Relaxed structures from a DFT study of an ordered monolayer of the thiol C18H38S (R-SH → RS* + H*, R = octadecyl, H* on a surface anion) on bare monoclinic ZrO2(-111)

They can include metastable forms, forms that only their symmetry keeps from distorting, and reference structures, such as a clean host or a free molecule. Many lattices were held, and may come from another functional. Learned potentials proposed many of the starting structures, and made any amorphous part.

A slab (36 C, 76 H, 24 O, 2 S and 12 Zr atoms), relaxed in rev-vdW-DF2 with the first 12 atoms held:
150
Lattice="6.3199 3.705 0 -5.6504 3.705 0 0 0 54" pbc="T T F"
O -3.968 3.232 1
O 5.032 4.147 1.446
O -1.214 4.237 1.537
Zr -2.443 2.347 1.899
O 2.582 4.364 1.927
O 1.8 2.027 2.142
Zr 3.832 2.599 2.155
Zr 0.589 0.353 2.428
Zr 0.657 3.833 2.431
O 0.226 5.848 2.948
O -0.562 2.257 3.149
O -3.377 3.098 3.498
O 3.758 2.941 4.147
O 1.041 3.9 4.524
O 0.249 0.312 4.745
Zr -0.103 5.772 5.062
Zr -0.273 2.298 5.335
O -1.389 4.169 5.286
Zr -3.367 3.561 5.516
O -2.235 1.724 5.571
Zr 2.794 3.856 5.776
O 1.802 1.863 6.114
O 1.648 5.687 6.299
O 4.578 3.005 6.647
O -0.265 2.665 7.405
O -3.044 3.607 7.723
O 2.451 3.733 7.888
Zr 1.483 1.746 8.284
Zr 4.543 3.282 8.63
Zr 2.062 5.703 8.551
O -5.385 3.834 8.74
O 0.043 5.144 8.701
Zr -1.271 3.575 8.989
O -2.224 1.583 9.198
O -2.366 5.466 9.358
O 0.465 2.664 9.955
H 0.972 3.333 10.495
S 1.916 5.301 11.12
H -0.441 5.867 11.193
H 0.611 7.315 11.178
C 0.479 6.31 11.619
H -2.722 2.713 11.792
H 1.699 1.107 11.886
H 3.022 2.272 11.925
S -1.778 3.737 11.905
C -2.995 5.044 12.381
H -0.759 1.12 13.061
H 4.124 3.809 13.067
C 0.355 6.426 13.129
C 5.133 3.909 13.512
H -0.039 5.483 13.549
H 1.362 6.559 13.566
H 0.611 2.591 13.837
H 2.039 3.619 13.835
C 2.494 1.496 13.897
C 1.616 2.701 14.285
H -3.58 4.275 14.325
H -2.158 5.316 14.357
H -1.625 2.521 14.935
H 3.211 5.274 14.944
C 5.017 4.095 15.017
C -2.099 1.631 15.392
H -0.287 0.456 15.455
H 4.555 3.199 15.473
C 1.481 2.888 15.805
H -0.325 4.091 15.763
H 1.166 5.033 15.786
H 1.008 1.991 16.247
C 0.685 4.134 16.216
H 2.491 2.942 16.256
H -3.993 3.056 16.814
H -2.482 3.966 16.842
C -2.221 1.823 16.896
H -1.209 1.856 17.346
C -2.987 3.083 17.277
H 3.604 4.644 17.342
C 0.55 4.315 17.735
H -1.226 5.56 17.693
H 0.286 6.467 17.719
C -0.215 5.579 18.147
H 0.05 3.428 18.168
H 1.559 4.338 18.19
H 0.758 0.798 18.716
H 2.272 1.703 18.739
C -3.124 3.262 18.784
H -2.116 3.281 19.243
C -3.883 4.524 19.174
H 2.69 6.082 19.215
H 3.528 3.302 19.619
H 5.041 4.206 19.64
C -0.351 5.759 19.664
C 4.538 3.321 20.072
H -0.855 4.874 20.097
H 0.658 5.778 20.121
H -0.134 2.235 20.626
H 1.379 3.142 20.636
C 1.637 0.996 20.682
C 0.878 2.259 21.077
H -4.516 3.816 21.116
H -3.004 4.722 21.136
H 2.628 4.742 21.549
H -2.183 1.949 21.556
C 4.406 3.503 21.588
H 3.905 2.618 22.023
H 5.415 3.527 22.042
C 3.641 4.768 21.995
H -1.02 3.673 22.532
H 0.488 4.587 22.537
C 0.756 2.442 22.586
H 0.26 1.556 23.026
H 1.768 2.469 23.034
C -0.008 3.703 22.981
H -3.072 3.395 23.479
C 3.52 4.951 23.511
H 1.741 6.185 23.476
C -3.565 2.508 23.92
H 3.027 4.064 23.949
H -1.786 1.274 23.956
H -1.899 5.127 24.427
H -0.389 6.035 24.435
C -0.128 3.89 24.491
H -0.625 3.007 24.933
H 0.885 3.918 24.937
C -0.889 5.155 24.881
H 0.193 0.237 25.362
H 1.704 1.143 25.366
C -3.687 2.701 25.435
C -4.449 3.973 25.819
H -2.675 2.73 25.885
H 2.132 5.526 25.882
H 2.869 2.898 26.29
H 4.383 3.796 26.293
C -1.02 5.358 26.389
C 3.873 2.93 26.752
H -1.528 4.485 26.839
H -0.012 5.384 26.846
H -0.702 1.738 27.205
H 0.813 2.638 27.204
C -4.589 4.198 27.326
C 0.301 1.777 27.671
H -3.584 4.229 27.789
H 1.219 7.036 27.784
C 3.74 3.151 28.256
H 3.194 4.081 28.486
H 3.2 2.317 28.733
H 4.729 3.216 28.735
C 0.151 2.029 29.171
H -0.401 2.963 29.366
H -0.396 1.211 29.664
H 1.133 2.114 29.664

A slab (36 C, 76 H, 24 O, 2 S and 12 Zr atoms), relaxed in rev-vdW-DF2 with the first 12 atoms held:
150
Lattice="6.3199 3.705 0 -5.6504 3.705 0 0 0 54" pbc="T T F"
O -3.968 3.232 1
O 5.032 4.147 1.446
O -1.214 4.237 1.537
Zr -2.443 2.347 1.899
O 2.582 4.364 1.927
O 1.8 2.027 2.142
Zr 3.832 2.599 2.155
Zr 0.589 0.353 2.428
Zr 0.657 3.833 2.431
O 0.226 5.848 2.948
O -0.562 2.257 3.149
O -3.377 3.098 3.498
O 3.772 2.97 4.149
O 1.053 3.92 4.53
O 0.242 0.309 4.758
Zr -0.121 5.786 5.085
O -1.411 4.174 5.19
Zr -0.272 2.32 5.314
Zr -3.358 3.588 5.501
O -2.223 1.733 5.626
Zr 2.842 3.823 5.801
O 1.777 1.889 6.083
O 1.653 5.67 6.321
O 4.548 2.906 6.712
O -0.237 2.85 7.366
O -3.058 3.672 7.651
O 2.446 3.744 7.935
Zr 1.471 1.782 8.255
Zr 1.974 5.764 8.39
O 0.198 0.169 8.533
Zr 4.484 3.347 8.857
Zr -1.291 3.604 8.964
O 0.108 5.199 9.032
O -2.463 1.75 9.251
O -2.408 5.421 9.346
O 0.322 2.483 9.917
H -0.086 1.773 10.493
S 4.93 3.822 11.4
H 0.814 5.64 11.605
H -4.671 3.502 11.737
S -1.822 3.976 11.706
H -1.468 5.301 11.81
C 0.747 6.65 12.048
H 0.837 2.156 12.572
H 1.108 3.887 12.788
C 0.557 3.023 13.193
C -0.957 3.252 13.153
H -1.479 2.294 13.299
C 0.7 6.581 13.576
H 2.479 5.351 13.741
H -3.565 3.381 13.815
H -0.044 5.829 13.9
H 5.985 3.844 13.966
H -1.247 3.914 13.985
C 2.075 6.291 14.164
H 3.039 3.341 14.536
H -2.903 5.307 14.478
C 0.939 2.787 14.666
C 2.419 2.536 14.972
H 0.345 1.939 15.061
H 0.609 3.668 15.25
H 3.981 5.128 15.734
C 2.128 6.236 15.688
H -2.141 3.173 15.791
H -4.612 3.466 16.108
H 1.487 5.419 16.068
C -2.76 2.346 16.181
C 2.66 2.445 16.486
H 4.74 3.061 16.488
H -1.137 5.015 16.476
H 2.048 1.621 16.903
C -1.532 5.954 16.912
H 2.274 3.368 16.961
H -0.533 2.947 17.647
H -0.733 1.194 17.653
C -2.592 2.293 17.694
C -1.129 2.129 18.096
H -2.999 3.221 18.143
H 3.128 5.17 18.115
C -1.356 5.918 18.436
H 0.497 4.794 18.481
H 0.717 6.545 18.465
H 3.89 3.15 18.868
H -1.978 5.104 18.857
C 0.094 5.738 18.897
H 1.165 2.736 19.53
H 0.943 0.985 19.56
C -0.905 2.108 19.603
C 0.56 1.931 19.992
H -1.292 3.048 20.044
H -1.507 1.297 20.055
H -3.982 2.648 20.43
C 0.263 5.731 20.42
H 2.113 4.604 20.457
H -0.134 6.677 20.837
H -0.359 4.927 20.857
C 1.716 5.551 20.872
H 2.853 2.547 21.447
C 0.78 1.927 21.502
H -3.026 4.502 21.487
C 2.241 1.748 21.907
H 0.395 2.874 21.929
H 0.17 1.124 21.959
H -2.344 2.471 22.378
H 3.752 4.426 22.413
C 1.902 5.552 22.392
H 1.285 4.75 22.84
C 3.359 5.375 22.828
H 1.509 6.5 22.809
C 2.447 1.754 23.421
H -1.359 4.33 23.422
H -1.132 6.08 23.379
H 2.058 2.704 23.838
C -1.746 5.281 23.838
H -3.818 4.659 23.878
H -0.694 2.302 24.326
C 3.552 5.38 24.346
H 5.403 4.256 24.365
C -1.31 1.501 24.779
H -3.161 2.623 24.761
H 2.937 4.578 24.797
H 0.305 4.169 25.341
H 0.525 5.919 25.304
C -1.543 5.29 25.353
H 3.718 2.535 25.768
H -2.155 4.49 25.81
C -0.082 5.116 25.766
C -1.114 1.508 26.296
H 0.956 2.146 26.275
H -4.907 4.099 26.305
C 0.345 1.339 26.724
H -1.508 2.456 26.712
H 4.596 4.41 26.751
H 1.996 4.016 27.217
H 2.2 5.766 27.2
C 0.141 5.119 27.278
H -0.457 4.312 27.742
C 1.612 4.953 27.664
H -0.247 6.063 27.706
C 0.541 1.342 28.242
H 2.622 2.007 28.263
H -3.223 3.946 28.281
H -0.063 0.53 28.687
C 2.003 1.186 28.661
H 0.133 2.281 28.657
C 1.854 4.939 29.172
H 2.925 4.821 29.408
H 1.511 5.876 29.638
H 1.312 4.11 29.655
H -3.535 4.89 29.756

A slab (18 C, 38 H, 24 O, 1 S and 12 Zr atoms), relaxed in rev-vdW-DF2 with the first 12 atoms held:
93
Lattice="6.3199 3.705 0 -5.6504 3.705 0 0 0 54" pbc="T T F"
O -3.968 3.232 1
O 5.032 4.147 1.446
O -1.214 4.237 1.537
Zr -2.443 2.347 1.899
O 2.582 4.364 1.927
O 1.8 2.027 2.142
Zr 3.832 2.599 2.155
Zr 0.589 0.353 2.428
Zr 0.657 3.833 2.431
O 0.226 5.848 2.948
O -0.562 2.257 3.149
O -3.377 3.098 3.498
O 3.765 2.96 4.148
O 1.051 3.914 4.527
O 0.244 0.315 4.754
Zr -0.097 5.772 5.055
O -1.397 4.167 5.221
Zr -0.278 2.314 5.344
Zr -3.367 3.574 5.511
O -2.224 1.719 5.611
Zr 2.794 3.856 5.788
O 1.788 1.877 6.107
O 1.654 5.696 6.317
O 4.547 2.908 6.66
O -0.228 2.806 7.398
O -3.007 3.663 7.674
O 2.443 3.745 7.906
Zr 1.505 1.781 8.271
Zr 2.092 5.761 8.539
O 0.257 0.172 8.571
Zr 4.573 3.274 8.623
O -2.139 1.554 8.995
Zr -1.31 3.582 9.003
O 0.144 5.18 8.998
O -2.348 5.476 9.375
O 0.414 2.644 9.991
H 0.936 3.246 10.557
S -3.329 2.765 10.901
H 0.097 6.44 11.255
H 0.982 1.036 11.376
C -4.461 3.803 11.909
H -0.817 4.315 12.221
C 0.552 6.769 12.212
H 5.488 3.773 12.671
H 1.57 4.934 12.731
H -3.928 4.044 12.847
C 0.73 5.546 13.113
H -1.805 2.189 13.238
C -0.517 4.67 13.228
H -1.37 5.275 13.593
H 0.549 2.868 13.78
C -0.313 3.462 14.145
H 1.04 5.884 14.122
C -1.541 2.558 14.247
H 3.526 3.784 14.22
H -2.409 3.157 14.586
H -0.464 0.79 14.887
C -1.355 1.372 15.193
H 2.479 1.666 15.216
H -0.026 3.817 15.156
C 3.746 4.154 15.242
H 2.856 4.739 15.543
H -0.843 6.086 15.891
H -1.133 1.742 16.214
C 2.696 2.042 16.236
C 3.914 2.965 16.188
H -4.194 3.236 16.224
H 1.804 2.625 16.535
H -1.886 3.982 16.893
H 4.128 3.339 17.209
C -3.995 3.634 17.239
C -2.781 4.563 17.188
H 1.11 4.819 17.252
H 0.756 0.514 17.512
H 3.4 5.601 17.949
H -2.568 4.944 18.207
C 2.493 6.176 18.217
H 0.066 2.743 18.284
C 1.29 5.233 18.264
H 0.381 5.808 18.522
H 2.372 3.51 19.004
H -3.639 2.873 19.232
C 0.261 3.134 19.302
C 1.459 4.083 19.258
H 5.371 4.307 19.278
H -0.647 3.702 19.585
H 1.358 1.402 19.983
C -0.751 1.009 20.284
C 0.446 1.96 20.264
H 1.634 4.499 20.269
H -1.667 1.528 20.613
H 5.734 3.862 20.963
H 0.629 2.349 21.282

A slab (18 C, 38 H, 24 O, 1 S and 12 Zr atoms), relaxed in rev-vdW-DF2 with the first 12 atoms held:
93
Lattice="6.3199 3.705 0 -5.6504 3.705 0 0 0 54" pbc="T T F"
O -3.968 3.232 1
O 5.032 4.147 1.446
O -1.214 4.237 1.537
Zr -2.443 2.347 1.899
O 2.582 4.364 1.927
O 1.8 2.027 2.142
Zr 3.832 2.599 2.155
Zr 0.589 0.353 2.428
Zr 0.657 3.833 2.431
O 0.226 5.848 2.948
O -0.562 2.257 3.149
O -3.377 3.098 3.498
O 3.765 2.961 4.146
O 1.051 3.915 4.526
O 0.243 0.312 4.754
Zr -0.097 5.771 5.054
O -1.4 4.167 5.221
Zr -0.279 2.313 5.341
Zr -3.369 3.573 5.515
O -2.226 1.72 5.613
Zr 2.79 3.856 5.788
O 1.787 1.875 6.107
O 1.651 5.696 6.328
O 4.544 2.911 6.652
O -0.222 2.813 7.388
O -3.02 3.66 7.68
O 2.438 3.743 7.902
Zr 1.497 1.787 8.279
O 0.259 0.165 8.592
Zr 4.567 3.265 8.614
Zr 2.09 5.752 8.553
O -2.151 1.541 9.005
Zr -1.309 3.597 8.99
O 0.145 5.169 8.973
O -2.348 5.481 9.367
O 0.364 2.62 9.99
H 0.085 1.923 10.614
S -3.223 2.812 10.913
H 5.864 3.53 10.996
H 1.536 1.248 11.684
H 3.533 3.611 11.984
C -4.231 3.9 11.993
C 0.634 7.13 12.018
H 0.623 6.042 12.218
H -1.014 1.516 12.768
C 3.956 3.547 13.007
H 1.17 3.725 12.954
H -3.796 3.825 13.005
C 5.367 4.141 13.008
H 4.013 2.467 13.252
H 2.966 5.324 13.72
H -0.52 0.37 14.025
C 1.589 3.674 13.98
H -1.214 3.845 14.016
C 3.007 4.248 13.977
H 1.627 2.598 14.242
H 0.606 5.472 14.681
C -0.754 3.822 15.025
H 3.424 4.195 15.003
C 0.661 4.4 14.955
H -3.54 3.957 15.144
H -0.7 2.752 15.308
H -1.731 5.628 15.719
H 1.11 4.375 15.968
C -1.654 4.563 16.016
C -3.057 3.968 16.141
H -0.181 0.424 16.217
H -2.982 2.906 16.448
H 1.627 2.079 16.815
H -1.169 4.566 17.013
C 1.693 1.016 17.121
C 0.285 0.429 17.222
H 3.826 4.306 17.269
H 1.02 6.775 17.525
H -0.689 2.245 17.886
H -3.487 4.726 18.124
C -0.627 1.182 18.192
C 4.284 4.299 18.278
H 1.511 4.451 18.304
H 4.346 3.234 18.572
H -3.014 2.403 18.959
H -0.167 1.185 19.2
C 1.955 4.454 19.319
H -0.852 4.604 19.329
C 3.366 5.041 19.251
H 2.013 3.391 19.625
H 0.966 6.266 19.96
C -0.383 4.608 20.328
H 3.818 5.028 20.262
C 1.023 5.206 20.271
H -0.358 3.565 20.681
H -1.042 5.177 21.003
H 1.466 5.21 21.284

A slab (18 C, 38 H, 24 O, 1 S and 12 Zr atoms), relaxed in rev-vdW-DF2 with the first 12 atoms held:
93
Lattice="6.3199 3.705 0 -5.6504 3.705 0 0 0 54" pbc="T T F"
O -3.968 3.232 1
O 5.032 4.147 1.446
O -1.214 4.237 1.537
Zr -2.443 2.347 1.899
O 2.582 4.364 1.927
O 1.8 2.027 2.142
Zr 3.832 2.599 2.155
Zr 0.589 0.353 2.428
Zr 0.657 3.833 2.431
O 0.226 5.848 2.948
O -0.562 2.257 3.149
O -3.377 3.098 3.498
O 3.765 2.959 4.147
O 1.052 3.916 4.527
O 0.243 0.31 4.753
Zr -0.097 5.77 5.054
O -1.399 4.168 5.223
Zr -0.279 2.312 5.339
Zr -3.368 3.573 5.513
O -2.228 1.719 5.607
Zr 2.79 3.855 5.791
O 1.788 1.874 6.104
O 1.65 5.697 6.332
O 4.551 2.915 6.655
O -0.222 2.801 7.383
O -3.028 3.664 7.678
O 2.432 3.737 7.901
Zr 1.493 1.787 8.278
O 0.265 0.159 8.647
Zr 4.57 3.261 8.616
Zr 2.097 5.752 8.553
O -2.147 1.535 8.969
Zr -1.31 3.602 8.986
O 0.147 5.163 8.974
O -2.35 5.482 9.368
O 0.351 2.619 9.99
H 0.037 1.907 10.581
S -3.148 2.805 10.895
H 0.354 6.8 11.306
H 1.551 1.251 11.501
C -4.089 3.959 11.965
H -0.585 4.643 12.219
C 0.839 7.09 12.261
H -0.472 0.454 12.723
H 1.764 5.226 12.82
H -3.52 4.06 12.905
C -0.329 4.995 13.238
C 0.928 5.859 13.17
H -1.619 2.5 13.26
H -1.193 5.593 13.586
H 0.737 3.197 13.789
C -0.128 3.785 14.157
H 3.741 4.092 14.226
H 1.203 6.194 14.19
C -1.349 2.874 14.267
H -2.218 3.468 14.612
H -0.259 1.115 14.912
C -1.157 1.689 15.212
H 2.677 1.98 15.224
H 0.159 4.14 15.167
C 3.949 4.463 15.25
H 3.054 5.044 15.543
H -0.645 6.396 15.906
H -0.945 2.061 16.234
C 2.892 2.357 16.244
C 4.113 3.277 16.199
H -4.007 3.557 16.233
H 2.001 2.944 16.539
H -1.696 4.297 16.91
H 4.324 3.652 17.22
C -3.807 3.954 17.249
C -2.591 4.881 17.199
H 1.29 5.145 17.255
H 0.945 0.835 17.522
H -2.735 2.213 17.956
C -3.642 2.789 18.224
H -2.381 5.263 18.217
H 0.233 3.07 18.288
C 1.474 5.553 18.269
H 0.566 6.128 18.532
H 2.55 3.818 18.99
H -3.454 3.188 19.24
H -0.798 0.941 19.286
C 0.439 3.457 19.306
C 1.644 4.397 19.255
H -0.463 4.03 19.597
H 1.528 1.713 19.97
C -0.582 1.339 20.292
C 0.623 2.278 20.262
H 1.831 4.806 20.267
H -1.488 1.863 20.637
H -0.415 0.48 20.961
H 0.82 2.663 21.28
